Relaxed crystal structures

NaSnN (R3m), relaxed in HSE06+D3:
{"group": "R3m", "cell": {"a": 3.269, "c": 16.055}, "sites": [["Na", "3a", 0, 0, 0], ["Sn", "3a", 0, 0, 0.4978], ["N", "3a", 0, 0, 0.7652]]}

NaSnN (R3m), relaxed in r2SCAN+rVV10:
{"group": "R3m", "cell": {"a": 3.313, "c": 16.379}, "sites": [["Na", "3a", 0, 0, 0], ["Sn", "3a", 0, 0, 0.4954], ["N", "3a", 0, 0, 0.7632]]}

NaGeP (R3m), relaxed in HSE06+D3:
{"group": "R3m", "cell": {"a": 3.567, "c": 16.852}, "sites": [["Na", "3a", 0, 0, 0], ["Ge", "3a", 0, 0, 0.5281], ["P", "3a", 0, 0, 0.7921]]}

KGeP (R3m), relaxed in HSE06+D3:
{"group": "R3m", "cell": {"a": 3.662, "c": 18.457}, "sites": [["K", "3a", 0, 0, 0], ["Ge", "3a", 0, 0, 0.1929], ["P", "3a", 0, 0, 0.7978]]}

RbGeP (R3m), relaxed in HSE06+D3:
{"group": "R3m", "cell": {"a": 3.698, "c": 19.274}, "sites": [["Rb", "3a", 0, 0, 0], ["Ge", "3a", 0, 0, 0.1914], ["P", "3a", 0, 0, 0.7996]]}

GePH (R3m), relaxed in HSE06+D3:
{"group": "R3m", "cell": {"a": 3.6, "c": 13.944}, "sites": [["Ge", "3a", 0, 0, 0], ["P", "3a", 0, 0, 0.5933], ["H", "3a", 0, 0, 0.1097]]}

KSnP (R3m), relaxed in HSE06+D3:
{"group": "R3m", "cell": {"a": 3.891, "c": 19.126}, "sites": [["K", "3a", 0, 0, 0], ["Sn", "3a", 0, 0, 0.1884], ["P", "3a", 0, 0, 0.788]]}

NaSnP (R3m), relaxed in HSE06+D3:
{"group": "R3m", "cell": {"a": 3.806, "c": 17.213}, "sites": [["Na", "3a", 0, 0, 0], ["Sn", "3a", 0, 0, 0.1909], ["P", "3a", 0, 0, 0.7807]]}

KSnP (R3m), relaxed in HSE06+D3:
{"group": "R3m", "cell": {"a": 3.91, "c": 18.845}, "sites": [["K", "3a", 0, 0, 0], ["Sn", "3a", 0, 0, 0.5182], ["P", "3a", 0, 0, 0.7843]]}

KSnP (R3m), relaxed in HSE06+D3:
{"group": "R3m", "cell": {"a": 3.882, "c": 19.34}, "sites": [["K", "3a", 0, 0, 0], ["Sn", "3a", 0, 0, 0.1866], ["P", "3a", 0, 0, 0.4532]]}

SbSeBr (R3m), relaxed in r2SCAN+rVV10:
{"group": "R3m", "cell": {"a": 4.015, "c": 19.471}, "sites": [["Sb", "3a", 0, 0, 0], ["Se", "3a", 0, 0, 0.2549], ["Br", "3a", 0, 0, 0.7652]]}

TiBrCl (R3m), relaxed in HSE06+D3:
{"group": "R3m", "cell": {"a": 3.708, "c": 17.811}, "sites": [["Ti", "3a", 0, 0, 0], ["Cl", "3a", 0, 0, 0.2575], ["Br", "3a", 0, 0, 0.7552]]}

TiBrCl (R3m), relaxed in r2SCAN+rVV10:
{"group": "R3m", "cell": {"a": 3.686, "c": 18.353}, "sites": [["Ti", "3a", 0, 0, 0], ["Cl", "3a", 0, 0, 0.2582], ["Br", "3a", 0, 0, 0.7536]]}

RhSeCl (R3m), relaxed in r2SCAN+rVV10:
{"group": "R3m", "cell": {"a": 3.495, "c": 17.721}, "sites": [["Rh", "3a", 0, 0, 0], ["Se", "3a", 0, 0, 0.2602], ["Cl", "3a", 0, 0, 0.752]]}

TiIBr (R3m), relaxed in HSE06+D3:
{"group": "R3m", "cell": {"a": 3.937, "c": 19.126}, "sites": [["Ti", "3a", 0, 0, 0], ["Br", "3a", 0, 0, 0.2579], ["I", "3a", 0, 0, 0.7573]]}
